Relaxed structures from a DFT study of an adlayer of CO on Mo(110)

They can include metastable forms and reference structures, such as a clean host or a free molecule. Learned potentials proposed many of the starting structures, and made any amorphous part.

A slab (CMo64O), relaxed in rev-vdW-DF2 with the first 32 atoms held:
66
Lattice="10.9074 0 0 -3.6358 10.2836 0 0 0 22.5" pbc="T T F"
Mo 0 0 6
Mo 2.727 0 6
Mo 5.454 0 6
Mo 8.181 0 6
Mo -0.909 2.571 6
Mo 1.818 2.571 6
Mo 4.545 2.571 6
Mo 7.272 2.571 6
Mo -1.818 5.142 6
Mo 0.909 5.142 6
Mo 3.636 5.142 6
Mo 6.363 5.142 6
Mo -2.727 7.713 6
Mo 0 7.713 6
Mo 2.727 7.713 6
Mo 5.454 7.713 6
Mo 0.909 1.285 8.226
Mo 3.636 1.285 8.226
Mo 6.363 1.285 8.226
Mo 9.089 1.285 8.226
Mo 0 3.856 8.226
Mo 2.727 3.856 8.226
Mo 5.454 3.856 8.226
Mo 8.181 3.856 8.226
Mo -0.909 6.427 8.226
Mo 1.818 6.427 8.226
Mo 4.545 6.427 8.226
Mo 7.272 6.427 8.226
Mo -1.818 8.998 8.226
Mo 0.909 8.998 8.226
Mo 3.636 8.998 8.226
Mo 6.363 8.998 8.226
Mo 9.983 2.533 10.416
Mo 2.723 0.005 10.452
Mo 5.452 0.003 10.47
Mo 1.813 2.571 10.467
Mo 4.538 2.579 10.465
Mo 7.266 2.575 10.469
Mo -1.807 5.127 10.475
Mo 0.91 5.149 10.459
Mo 3.628 5.147 10.467
Mo 6.364 5.146 10.462
Mo -2.718 7.709 10.465
Mo 0.002 7.709 10.493
Mo 2.741 7.719 10.451
Mo 5.455 7.711 10.463
Mo -3.632 10.277 10.454
Mo 4.541 10.278 10.466
Mo 0.925 1.273 12.605
Mo 3.635 1.312 12.61
Mo 6.375 1.292 12.594
Mo 9.101 1.29 12.582
Mo -0.005 3.844 12.63
Mo 2.773 3.833 12.632
Mo 5.44 3.876 12.607
Mo 8.168 3.858 12.598
Mo 4.518 6.434 12.606
Mo 7.317 6.432 12.61
Mo 0.911 9.041 12.57
Mo 3.647 9.006 12.606
Mo 6.36 8.996 12.594
Mo -1.835 9.059 12.618
Mo 1.871 6.412 12.658
Mo -0.963 6.535 12.683
C 0.46 5.21 13.969
O 0.506 6.365 14.513

A slab (CMo64O), relaxed in rev-vdW-DF2 with the first 32 atoms held:
66
Lattice="10.9074 0 0 -3.6358 10.2836 0 0 0 22.5" pbc="T T F"
Mo 0 0 6
Mo 2.727 0 6
Mo 5.454 0 6
Mo 8.181 0 6
Mo -0.909 2.571 6
Mo 1.818 2.571 6
Mo 4.545 2.571 6
Mo 7.272 2.571 6
Mo -1.818 5.142 6
Mo 0.909 5.142 6
Mo 3.636 5.142 6
Mo 6.363 5.142 6
Mo -2.727 7.713 6
Mo 0 7.713 6
Mo 2.727 7.713 6
Mo 5.454 7.713 6
Mo 0.909 1.285 8.226
Mo 3.636 1.285 8.226
Mo 6.363 1.285 8.226
Mo 9.089 1.285 8.226
Mo 0 3.856 8.226
Mo 2.727 3.856 8.226
Mo 5.454 3.856 8.226
Mo 8.181 3.856 8.226
Mo -0.909 6.427 8.226
Mo 1.818 6.427 8.226
Mo 4.545 6.427 8.226
Mo 7.272 6.427 8.226
Mo -1.818 8.998 8.226
Mo 0.909 8.998 8.226
Mo 3.636 8.998 8.226
Mo 6.363 8.998 8.226
Mo 4.564 2.598 10.421
Mo 8.17 7.697 10.446
Mo 5.45 0.008 10.477
Mo 8.184 0.001 10.459
Mo -0.903 2.566 10.462
Mo 1.826 2.57 10.477
Mo 7.276 2.567 10.464
Mo -1.816 5.142 10.465
Mo 0.909 5.145 10.459
Mo 3.631 5.144 10.464
Mo 6.365 5.145 10.467
Mo -0.012 7.723 10.478
Mo 2.721 7.717 10.462
Mo 5.453 7.714 10.465
Mo -3.621 10.276 10.478
Mo -0.911 10.281 10.452
Mo 0.872 1.326 12.614
Mo 6.372 1.281 12.599
Mo 9.1 1.282 12.606
Mo 5.438 3.834 12.591
Mo -0.005 3.86 12.606
Mo 2.719 3.863 12.599
Mo 8.178 3.853 12.592
Mo -0.909 6.417 12.594
Mo 1.813 6.435 12.606
Mo 4.543 6.423 12.592
Mo 7.26 6.411 12.6
Mo 0.961 8.976 12.614
Mo 3.641 8.994 12.606
Mo 6.354 8.995 12.595
Mo 3.612 1.251 12.671
Mo -1.833 8.977 12.678
C 2.808 0.096 14.088
O -1.382 9.583 14.862

A slab (CMo64O), relaxed in rev-vdW-DF2 with the first 32 atoms held:
66
Lattice="10.9074 0 0 -3.6358 10.2836 0 0 0 22.5" pbc="T T F"
Mo 0 0 6
Mo 2.727 0 6
Mo 5.454 0 6
Mo 8.181 0 6
Mo -0.909 2.571 6
Mo 1.818 2.571 6
Mo 4.545 2.571 6
Mo 7.272 2.571 6
Mo -1.818 5.142 6
Mo 0.909 5.142 6
Mo 3.636 5.142 6
Mo 6.363 5.142 6
Mo -2.727 7.713 6
Mo 0 7.713 6
Mo 2.727 7.713 6
Mo 5.454 7.713 6
Mo 0.909 1.285 8.226
Mo 3.636 1.285 8.226
Mo 6.363 1.285 8.226
Mo 9.089 1.285 8.226
Mo 0 3.856 8.226
Mo 2.727 3.856 8.226
Mo 5.454 3.856 8.226
Mo 8.181 3.856 8.226
Mo -0.909 6.427 8.226
Mo 1.818 6.427 8.226
Mo 4.545 6.427 8.226
Mo 7.272 6.427 8.226
Mo -1.818 8.998 8.226
Mo 0.909 8.998 8.226
Mo 3.636 8.998 8.226
Mo 6.363 8.998 8.226
Mo 9.997 2.555 10.449
Mo 0.923 5.149 10.449
Mo 2.725 0.002 10.462
Mo 8.181 0 10.467
Mo 1.814 2.574 10.471
Mo 4.542 2.572 10.462
Mo 7.265 2.575 10.473
Mo -1.806 5.134 10.471
Mo 3.64 5.14 10.456
Mo 6.361 5.141 10.457
Mo -2.727 7.715 10.457
Mo -0.006 7.718 10.473
Mo 2.727 7.712 10.467
Mo 5.452 7.714 10.461
Mo -3.633 10.28 10.456
Mo 1.821 10.282 10.468
Mo 0.915 1.274 12.607
Mo 3.649 1.276 12.603
Mo 6.358 1.292 12.599
Mo 9.118 1.258 12.587
Mo 2.74 3.855 12.607
Mo 5.44 3.86 12.605
Mo 8.156 3.863 12.601
Mo -0.924 6.448 12.601
Mo 1.853 6.41 12.587
Mo 4.547 6.43 12.604
Mo 7.257 6.437 12.584
Mo -1.826 9.009 12.605
Mo 0.901 9 12.599
Mo 3.629 9.003 12.606
Mo 6.361 8.995 12.604
Mo 0.013 3.847 12.689
C -0.944 4.523 14.338
O -1.374 4.826 15.395

A slab (CMo64O), relaxed in rev-vdW-DF2 with the first 32 atoms held:
66
Lattice="10.9074 0 0 -3.6358 10.2836 0 0 0 22.5" pbc="T T F"
Mo 0 0 6
Mo 2.727 0 6
Mo 5.454 0 6
Mo 8.181 0 6
Mo -0.909 2.571 6
Mo 1.818 2.571 6
Mo 4.545 2.571 6
Mo 7.272 2.571 6
Mo -1.818 5.142 6
Mo 0.909 5.142 6
Mo 3.636 5.142 6
Mo 6.363 5.142 6
Mo -2.727 7.713 6
Mo 0 7.713 6
Mo 2.727 7.713 6
Mo 5.454 7.713 6
Mo 0.909 1.285 8.226
Mo 3.636 1.285 8.226
Mo 6.363 1.285 8.226
Mo 9.089 1.285 8.226
Mo 0 3.856 8.226
Mo 2.727 3.856 8.226
Mo 5.454 3.856 8.226
Mo 8.181 3.856 8.226
Mo -0.909 6.427 8.226
Mo 1.818 6.427 8.226
Mo 4.545 6.427 8.226
Mo 7.272 6.427 8.226
Mo -1.818 8.998 8.226
Mo 0.909 8.998 8.226
Mo 3.636 8.998 8.226
Mo 6.363 8.998 8.226
Mo 2.736 0.026 10.443
Mo 6.341 5.125 10.444
Mo -0.909 2.567 10.453
Mo 1.813 2.577 10.462
Mo 4.545 2.571 10.466
Mo 7.276 2.566 10.464
Mo 0.902 5.147 10.469
Mo 3.628 5.144 10.462
Mo 9.085 5.139 10.471
Mo -2.721 7.709 10.464
Mo 0.001 7.718 10.472
Mo 2.73 7.714 10.454
Mo 5.462 7.711 10.478
Mo -3.631 10.276 10.478
Mo 1.824 10.281 10.464
Mo 4.553 10.277 10.458
Mo 0.903 1.345 12.597
Mo 3.637 1.294 12.591
Mo 6.364 1.284 12.596
Mo 9.112 1.257 12.609
Mo -0.006 3.849 12.617
Mo 2.737 3.85 12.605
Mo 8.188 3.829 12.591
Mo 5.445 3.852 12.591
Mo 7.243 6.34 12.584
Mo 1.823 6.435 12.617
Mo 4.487 6.414 12.597
Mo 0.936 9.001 12.591
Mo 3.67 8.986 12.61
Mo -1.747 9.053 12.585
Mo -0.855 6.388 12.733
Mo 6.327 9.023 12.663
C -2.204 7.342 13.881
O 7.679 8.081 14.248

A slab (CMo64O), relaxed in rev-vdW-DF2 with the first 32 atoms held:
66
Lattice="10.9074 0 0 -3.6358 10.2836 0 0 0 22.5" pbc="T T F"
Mo 0 0 6
Mo 2.727 0 6
Mo 5.454 0 6
Mo 8.181 0 6
Mo -0.909 2.571 6
Mo 1.818 2.571 6
Mo 4.545 2.571 6
Mo 7.272 2.571 6
Mo -1.818 5.142 6
Mo 0.909 5.142 6
Mo 3.636 5.142 6
Mo 6.363 5.142 6
Mo -2.727 7.713 6
Mo 0 7.713 6
Mo 2.727 7.713 6
Mo 5.454 7.713 6
Mo 0.909 1.285 8.226
Mo 3.636 1.285 8.226
Mo 6.363 1.285 8.226
Mo 9.089 1.285 8.226
Mo 0 3.856 8.226
Mo 2.727 3.856 8.226
Mo 5.454 3.856 8.226
Mo 8.181 3.856 8.226
Mo -0.909 6.427 8.226
Mo 1.818 6.427 8.226
Mo 4.545 6.427 8.226
Mo 7.272 6.427 8.226
Mo -1.818 8.998 8.226
Mo 0.909 8.998 8.226
Mo 3.636 8.998 8.226
Mo 6.363 8.998 8.226
Mo 5.469 7.75 10.416
Mo 0.004 0.005 10.466
Mo 8.177 0.007 10.454
Mo -0.91 2.573 10.463
Mo 1.805 2.565 10.451
Mo 4.543 2.574 10.493
Mo 7.263 2.575 10.465
Mo 0.916 5.137 10.467
Mo 3.634 5.135 10.46
Mo 9.088 5.138 10.462
Mo 6.352 5.156 10.475
Mo -2.721 7.709 10.469
Mo 0.007 7.704 10.465
Mo 2.732 7.713 10.467
Mo -0.907 10.281 10.47
Mo 1.822 10.278 10.453
Mo 3.634 1.243 12.57
Mo 6.381 1.224 12.618
Mo 0.897 1.278 12.606
Mo 9.091 1.288 12.594
Mo 0.027 3.85 12.605
Mo 8.137 3.851 12.61
Mo -0.896 6.408 12.607
Mo 4.547 6.437 12.632
Mo 7.284 6.426 12.598
Mo 1.771 6.452 12.631
Mo -1.83 8.991 12.594
Mo 0.909 8.972 12.61
Mo 3.62 9.009 12.605
Mo 6.351 8.993 12.583
Mo 5.511 3.748 12.682
Mo 2.674 3.873 12.659
C 4.092 5.071 13.973
O 4.04 3.916 14.515

A slab (C4Mo64O4), relaxed in rev-vdW-DF2 with the first 32 atoms held:
72
Lattice="10.9074 0 0 -3.6358 10.2836 0 0 0 22.5" pbc="T T F"
Mo 0 0 6
Mo 2.727 0 6
Mo 5.454 0 6
Mo 8.181 0 6
Mo -0.909 2.571 6
Mo 1.818 2.571 6
Mo 4.545 2.571 6
Mo 7.272 2.571 6
Mo -1.818 5.142 6
Mo 0.909 5.142 6
Mo 3.636 5.142 6
Mo 6.363 5.142 6
Mo -2.727 7.713 6
Mo 0 7.713 6
Mo 2.727 7.713 6
Mo 5.454 7.713 6
Mo 0.909 1.285 8.226
Mo 3.636 1.285 8.226
Mo 6.363 1.285 8.226
Mo 9.089 1.285 8.226
Mo 0 3.856 8.226
Mo 2.727 3.856 8.226
Mo 5.454 3.856 8.226
Mo 8.181 3.856 8.226
Mo -0.909 6.427 8.226
Mo 1.818 6.427 8.226
Mo 4.545 6.427 8.226
Mo 7.272 6.427 8.226
Mo -1.818 8.998 8.226
Mo 0.909 8.998 8.226
Mo 3.636 8.998 8.226
Mo 6.363 8.998 8.226
Mo 2.738 0.029 10.436
Mo 7.283 2.6 10.436
Mo 0.92 5.171 10.436
Mo 5.465 7.742 10.436
Mo 0.009 0.008 10.498
Mo 8.165 0.008 10.459
Mo -0.904 2.559 10.454
Mo 1.803 2.579 10.459
Mo 4.554 2.578 10.498
Mo -1.809 5.149 10.498
Mo 3.641 5.13 10.454
Mo 6.347 5.149 10.459
Mo -2.722 7.7 10.454
Mo -0.015 7.72 10.459
Mo 2.736 7.72 10.498
Mo 1.823 10.271 10.454
Mo 3.553 1.239 12.595
Mo 8.098 3.81 12.595
Mo 1.736 6.381 12.595
Mo 6.28 8.952 12.595
Mo 0.96 1.176 12.69
Mo 6.392 1.22 12.653
Mo 9.06 1.276 12.659
Mo 5.505 3.747 12.69
Mo 0.029 3.791 12.653
Mo 2.697 3.847 12.659
Mo -0.858 6.318 12.69
Mo 4.574 6.362 12.653
Mo 7.243 6.418 12.659
Mo -1.789 8.933 12.653
Mo 3.686 8.889 12.69
Mo 0.88 8.988 12.659
C -0.468 2.455 14.006
C 4.078 5.025 14.006
C -2.285 7.596 14.006
C 2.259 10.167 14.006
O 10.391 1.286 14.525
O 4.032 3.855 14.523
O 8.577 6.426 14.524
O 2.212 8.998 14.526

A slab (C4Mo64O4), relaxed in rev-vdW-DF2 with the first 32 atoms held:
72
Lattice="10.9074 0 0 -3.6358 10.2836 0 0 0 22.5" pbc="T T F"
Mo 0 0 6
Mo 2.727 0 6
Mo 5.454 0 6
Mo 8.181 0 6
Mo -0.909 2.571 6
Mo 1.818 2.571 6
Mo 4.545 2.571 6
Mo 7.272 2.571 6
Mo -1.818 5.142 6
Mo 0.909 5.142 6
Mo 3.636 5.142 6
Mo 6.363 5.142 6
Mo -2.727 7.713 6
Mo 0 7.713 6
Mo 2.727 7.713 6
Mo 5.454 7.713 6
Mo 0.909 1.285 8.226
Mo 3.636 1.285 8.226
Mo 6.363 1.285 8.226
Mo 9.089 1.285 8.226
Mo 0 3.856 8.226
Mo 2.727 3.856 8.226
Mo 5.454 3.856 8.226
Mo 8.181 3.856 8.226
Mo -0.909 6.427 8.226
Mo 1.818 6.427 8.226
Mo 4.545 6.427 8.226
Mo 7.272 6.427 8.226
Mo -1.818 8.998 8.226
Mo 0.909 8.998 8.226
Mo 3.636 8.998 8.226
Mo 6.363 8.998 8.226
Mo 2.719 0.002 10.446
Mo 8.173 0.001 10.446
Mo -0.885 2.577 10.413
Mo 4.569 2.578 10.413
Mo 0.901 5.143 10.446
Mo 6.355 5.144 10.446
Mo -2.703 7.72 10.413
Mo 2.751 7.719 10.413
Mo 0.002 0.009 10.498
Mo 5.456 0.008 10.499
Mo 1.828 2.574 10.486
Mo 7.282 2.574 10.486
Mo -1.816 5.151 10.499
Mo 3.638 5.151 10.499
Mo 0.01 7.716 10.487
Mo 5.464 7.716 10.486
Mo 3.565 1.274 12.645
Mo 9.018 1.274 12.646
Mo 2.703 3.824 12.591
Mo 8.156 3.824 12.592
Mo 1.746 6.416 12.646
Mo 7.199 6.417 12.645
Mo 0.886 8.965 12.591
Mo 6.339 8.966 12.591
Mo 0.784 1.306 12.696
Mo 6.237 1.304 12.696
Mo -0.009 3.778 12.665
Mo 5.444 3.778 12.664
Mo -1.034 6.447 12.697
Mo 4.419 6.447 12.696
Mo -1.828 8.92 12.665
Mo 3.626 8.919 12.666
C 2.462 0.358 13.989
C 7.916 0.358 13.99
C 0.644 5.499 13.99
C 6.098 5.5 13.989
O -0.433 5.052 14.515
O 5.02 5.054 14.515
O -2.251 10.195 14.515
O 3.203 10.195 14.517

A slab (C4Mo64O4), relaxed in rev-vdW-DF2 with the first 32 atoms held:
72
Lattice="10.9074 0 0 -3.6358 10.2836 0 0 0 22.5" pbc="T T F"
Mo 0 0 6
Mo 2.727 0 6
Mo 5.454 0 6
Mo 8.181 0 6
Mo -0.909 2.571 6
Mo 1.818 2.571 6
Mo 4.545 2.571 6
Mo 7.272 2.571 6
Mo -1.818 5.142 6
Mo 0.909 5.142 6
Mo 3.636 5.142 6
Mo 6.363 5.142 6
Mo -2.727 7.713 6
Mo 0 7.713 6
Mo 2.727 7.713 6
Mo 5.454 7.713 6
Mo 0.909 1.285 8.226
Mo 3.636 1.285 8.226
Mo 6.363 1.285 8.226
Mo 9.089 1.285 8.226
Mo 0 3.856 8.226
Mo 2.727 3.856 8.226
Mo 5.454 3.856 8.226
Mo 8.181 3.856 8.226
Mo -0.909 6.427 8.226
Mo 1.818 6.427 8.226
Mo 4.545 6.427 8.226
Mo 7.272 6.427 8.226
Mo -1.818 8.998 8.226
Mo 0.909 8.998 8.226
Mo 3.636 8.998 8.226
Mo 6.363 8.998 8.226
Mo 1.8 2.547 10.441
Mo 4.556 2.597 10.433
Mo 0.006 7.745 10.437
Mo 2.706 7.684 10.42
Mo 5.455 0.008 10.482
Mo 8.192 0.004 10.451
Mo 7.272 2.554 10.453
Mo 9.988 2.588 10.456
Mo 0.905 5.139 10.479
Mo 3.648 5.141 10.465
Mo 6.38 5.142 10.509
Mo 9.088 5.134 10.451
Mo 5.438 7.719 10.459
Mo 8.18 7.704 10.471
Mo -3.624 10.27 10.506
Mo -0.905 10.278 10.455
Mo 6.335 1.326 12.648
Mo 9.052 1.323 12.646
Mo 0.904 1.372 12.587
Mo 0.043 3.857 12.626
Mo 1.774 6.481 12.616
Mo 7.252 6.501 12.604
Mo 0.956 8.957 12.618
Mo 3.641 8.972 12.635
Mo 3.64 1.245 12.668
Mo 5.563 3.78 12.65
Mo 8.251 3.812 12.712
Mo 2.722 3.894 12.657
Mo -0.913 6.399 12.669
Mo 4.515 6.442 12.652
Mo -1.77 9.001 12.697
Mo 6.457 8.996 12.671
C 3.924 4.693 13.987
C 4.765 9.893 13.969
C 2.737 0.204 14.101
C -1.858 5.379 14.088
O 9.502 0.023 14.488
O 5.004 5.142 14.497
O 8.361 4.624 14.807
O -1.539 9.716 14.837

A slab (C4Mo64O4), relaxed in rev-vdW-DF2 with the first 32 atoms held:
72
Lattice="10.9074 0 0 -3.6358 10.2836 0 0 0 22.5" pbc="T T F"
Mo 0 0 6
Mo 2.727 0 6
Mo 5.454 0 6
Mo 8.181 0 6
Mo -0.909 2.571 6
Mo 1.818 2.571 6
Mo 4.545 2.571 6
Mo 7.272 2.571 6
Mo -1.818 5.142 6
Mo 0.909 5.142 6
Mo 3.636 5.142 6
Mo 6.363 5.142 6
Mo -2.727 7.713 6
Mo 0 7.713 6
Mo 2.727 7.713 6
Mo 5.454 7.713 6
Mo 0.909 1.285 8.226
Mo 3.636 1.285 8.226
Mo 6.363 1.285 8.226
Mo 9.089 1.285 8.226
Mo 0 3.856 8.226
Mo 2.727 3.856 8.226
Mo 5.454 3.856 8.226
Mo 8.181 3.856 8.226
Mo -0.909 6.427 8.226
Mo 1.818 6.427 8.226
Mo 4.545 6.427 8.226
Mo 7.272 6.427 8.226
Mo -1.818 8.998 8.226
Mo 0.909 8.998 8.226
Mo 3.636 8.998 8.226
Mo 6.363 8.998 8.226
Mo 2.724 0.005 10.447
Mo 10.002 2.548 10.378
Mo 4.566 2.585 10.403
Mo 0.907 5.148 10.448
Mo 6.36 5.148 10.45
Mo -2.698 7.725 10.408
Mo 2.725 7.697 10.435
Mo 4.536 10.274 10.448
Mo -0.001 0.005 10.496
Mo 1.826 2.566 10.487
Mo 7.271 2.582 10.488
Mo -1.812 5.138 10.485
Mo 3.625 5.149 10.501
Mo -0.002 7.717 10.496
Mo 5.455 7.719 10.496
Mo 1.835 10.28 10.495
Mo 3.637 1.295 12.641
Mo 6.328 1.361 12.63
Mo -0.049 3.806 12.633
Mo 2.716 3.836 12.59
Mo 8.189 3.843 12.619
Mo 7.281 6.442 12.635
Mo 0.928 9.007 12.593
Mo 6.365 8.993 12.58
Mo 0.81 1.27 12.676
Mo 9.01 1.256 12.674
Mo 5.462 3.835 12.655
Mo 1.771 6.396 12.667
Mo 4.413 6.425 12.68
Mo -0.944 6.532 12.69
Mo 3.606 8.94 12.711
Mo -1.815 9.01 12.656
C 2.513 0.43 14.006
C 0.424 5.153 13.991
C 6.142 5.556 13.972
C 8.158 0.136 14.081
O 5.064 5.114 14.505
O 0.472 6.306 14.544
O -2.185 10.259 14.548
O 3.896 9.625 14.82

A slab (C6Mo64O6), relaxed in rev-vdW-DF2 with the first 32 atoms held:
76
Lattice="10.9074 0 0 -3.6358 10.2836 0 0 0 22.5" pbc="T T F"
Mo 0 0 6
Mo 2.727 0 6
Mo 5.454 0 6
Mo 8.181 0 6
Mo -0.909 2.571 6
Mo 1.818 2.571 6
Mo 4.545 2.571 6
Mo 7.272 2.571 6
Mo -1.818 5.142 6
Mo 0.909 5.142 6
Mo 3.636 5.142 6
Mo 6.363 5.142 6
Mo -2.727 7.713 6
Mo 0 7.713 6
Mo 2.727 7.713 6
Mo 5.454 7.713 6
Mo 0.909 1.285 8.226
Mo 3.636 1.285 8.226
Mo 6.363 1.285 8.226
Mo 9.089 1.285 8.226
Mo 0 3.856 8.226
Mo 2.727 3.856 8.226
Mo 5.454 3.856 8.226
Mo 8.181 3.856 8.226
Mo -0.909 6.427 8.226
Mo 1.818 6.427 8.226
Mo 4.545 6.427 8.226
Mo 7.272 6.427 8.226
Mo -1.818 8.998 8.226
Mo 0.909 8.998 8.226
Mo 3.636 8.998 8.226
Mo 6.363 8.998 8.226
Mo 1.825 2.531 10.425
Mo 4.588 2.58 10.447
Mo 7.282 2.562 10.433
Mo 0.005 7.739 10.431
Mo 2.694 7.67 10.435
Mo 1.816 10.27 10.447
Mo 2.724 0.006 10.465
Mo 8.176 0.014 10.453
Mo 10.899 0.002 10.51
Mo -0.913 2.599 10.464
Mo 0.907 5.13 10.488
Mo 3.641 5.144 10.461
Mo 6.374 5.138 10.478
Mo 9.073 5.165 10.456
Mo -2.71 7.732 10.46
Mo 5.455 7.711 10.473
Mo 0.847 1.34 12.627
Mo 9.039 1.339 12.646
Mo 0.034 3.827 12.602
Mo 5.514 3.834 12.608
Mo 2.741 3.87 12.623
Mo 0.914 8.994 12.614
Mo 3.586 8.984 12.573
Mo 3.665 1.261 12.675
Mo 8.177 3.84 12.698
Mo -0.919 6.416 12.688
Mo 4.548 6.383 12.662
Mo 1.759 6.524 12.675
Mo 7.225 6.5 12.722
Mo -1.756 9.005 12.663
Mo 6.384 9.042 12.687
Mo 6.377 1.296 12.768
C 4.599 9.995 13.944
C 2.457 0.48 14.018
C 3.111 5.21 14.009
C -1.685 5.227 14.093
O 9.337 0.075 14.5
C 5.666 2.12 14.47
C 6.426 7.014 14.504
O 1.416 0.033 14.574
O 3.204 6.347 14.559
O 8.738 4.33 14.816
O 5.392 2.552 15.525
O 6.079 7.244 15.595

A slab (C6Mo64O6), relaxed in rev-vdW-DF2 with the first 32 atoms held:
76
Lattice="10.9074 0 0 -3.6358 10.2836 0 0 0 22.5" pbc="T T F"
Mo 0 0 6
Mo 2.727 0 6
Mo 5.454 0 6
Mo 8.181 0 6
Mo -0.909 2.571 6
Mo 1.818 2.571 6
Mo 4.545 2.571 6
Mo 7.272 2.571 6
Mo -1.818 5.142 6
Mo 0.909 5.142 6
Mo 3.636 5.142 6
Mo 6.363 5.142 6
Mo -2.727 7.713 6
Mo 0 7.713 6
Mo 2.727 7.713 6
Mo 5.454 7.713 6
Mo 0.909 1.285 8.226
Mo 3.636 1.285 8.226
Mo 6.363 1.285 8.226
Mo 9.089 1.285 8.226
Mo 0 3.856 8.226
Mo 2.727 3.856 8.226
Mo 5.454 3.856 8.226
Mo 8.181 3.856 8.226
Mo -0.909 6.427 8.226
Mo 1.818 6.427 8.226
Mo 4.545 6.427 8.226
Mo 7.272 6.427 8.226
Mo -1.818 8.998 8.226
Mo 0.909 8.998 8.226
Mo 3.636 8.998 8.226
Mo 6.363 8.998 8.226
Mo 8.184 0.012 10.444
Mo 1.802 2.541 10.434
Mo -0.913 2.586 10.435
Mo 9.066 5.126 10.432
Mo 0.012 7.74 10.443
Mo 2.709 7.679 10.41
Mo 4.57 2.591 10.456
Mo 7.281 2.567 10.457
Mo 0.889 5.14 10.486
Mo 3.638 5.143 10.453
Mo 6.355 5.157 10.509
Mo -2.709 7.701 10.498
Mo 5.448 7.722 10.454
Mo -3.631 10.269 10.506
Mo -0.898 10.277 10.469
Mo 1.824 10.279 10.464
Mo 0.873 1.368 12.58
Mo 0.031 3.845 12.62
Mo 5.516 3.84 12.638
Mo 8.271 3.828 12.649
Mo 2.699 3.853 12.642
Mo 1.856 6.424 12.618
Mo 7.182 6.509 12.635
Mo 3.644 8.943 12.598
Mo 0.976 8.97 12.621
Mo 3.617 1.224 12.692
Mo 9.065 1.358 12.652
Mo 4.48 6.441 12.669
Mo -1.803 9.035 12.702
Mo 6.421 9.005 12.69
Mo 6.368 1.308 12.757
Mo -0.86 6.472 12.792
C 4.665 9.987 13.937
C 3.821 4.72 14.003
C 8.794 5.58 14.005
C 2.547 0.335 14.106
C 0.246 7.447 14.188
O 9.419 0.067 14.474
C 5.583 1.921 14.519
O 4.871 5.187 14.539
O 7.797 5.117 14.598
O -1.784 9.923 14.854
O 0.663 7.926 15.206
O 5.286 2.212 15.609

A slab (C6Mo64O6), relaxed in rev-vdW-DF2 with the first 32 atoms held:
76
Lattice="10.9074 0 0 -3.6358 10.2836 0 0 0 22.5" pbc="T T F"
Mo 0 0 6
Mo 2.727 0 6
Mo 5.454 0 6
Mo 8.181 0 6
Mo -0.909 2.571 6
Mo 1.818 2.571 6
Mo 4.545 2.571 6
Mo 7.272 2.571 6
Mo -1.818 5.142 6
Mo 0.909 5.142 6
Mo 3.636 5.142 6
Mo 6.363 5.142 6
Mo -2.727 7.713 6
Mo 0 7.713 6
Mo 2.727 7.713 6
Mo 5.454 7.713 6
Mo 0.909 1.285 8.226
Mo 3.636 1.285 8.226
Mo 6.363 1.285 8.226
Mo 9.089 1.285 8.226
Mo 0 3.856 8.226
Mo 2.727 3.856 8.226
Mo 5.454 3.856 8.226
Mo 8.181 3.856 8.226
Mo -0.909 6.427 8.226
Mo 1.818 6.427 8.226
Mo 4.545 6.427 8.226
Mo 7.272 6.427 8.226
Mo -1.818 8.998 8.226
Mo 0.909 8.998 8.226
Mo 3.636 8.998 8.226
Mo 6.363 8.998 8.226
Mo 8.183 0.006 10.446
Mo -0.909 2.603 10.448
Mo 1.808 2.55 10.42
Mo 7.279 2.554 10.439
Mo 3.666 5.16 10.417
Mo 0.005 7.74 10.432
Mo 2.704 7.667 10.409
Mo 2.724 0.017 10.457
Mo 4.552 2.56 10.527
Mo -1.813 5.143 10.464
Mo 0.92 5.129 10.505
Mo 6.375 5.131 10.5
Mo 5.455 7.726 10.451
Mo 8.154 7.706 10.477
Mo 1.821 10.264 10.467
Mo 7.261 10.277 10.496
Mo 0.944 1.313 12.598
Mo 3.661 1.273 12.618
Mo 9.081 1.376 12.623
Mo 5.506 3.842 12.616
Mo 0.03 3.868 12.625
Mo 1.785 6.444 12.582
Mo 4.577 6.41 12.647
Mo 7.216 6.545 12.624
Mo 3.612 8.912 12.567
Mo 0.903 8.958 12.592
Mo 8.198 3.823 12.691
Mo -0.958 6.391 12.705
Mo -1.799 9.018 12.689
Mo 6.391 9.038 12.733
Mo 6.394 1.246 12.781
Mo 2.733 3.872 12.812
C 4.543 10.105 13.876
C -1.696 5.199 14.114
C 1.897 2.648 14.185
C 3.477 5.152 14.153
C -0.846 8.677 14.445
O 9.32 0.091 14.451
C 5.519 1.966 14.451
O 8.584 4.42 14.849
O 3.933 5.898 14.998
O 1.471 2.035 15.129
O 5.139 2.31 15.505
O -0.368 8.571 15.508
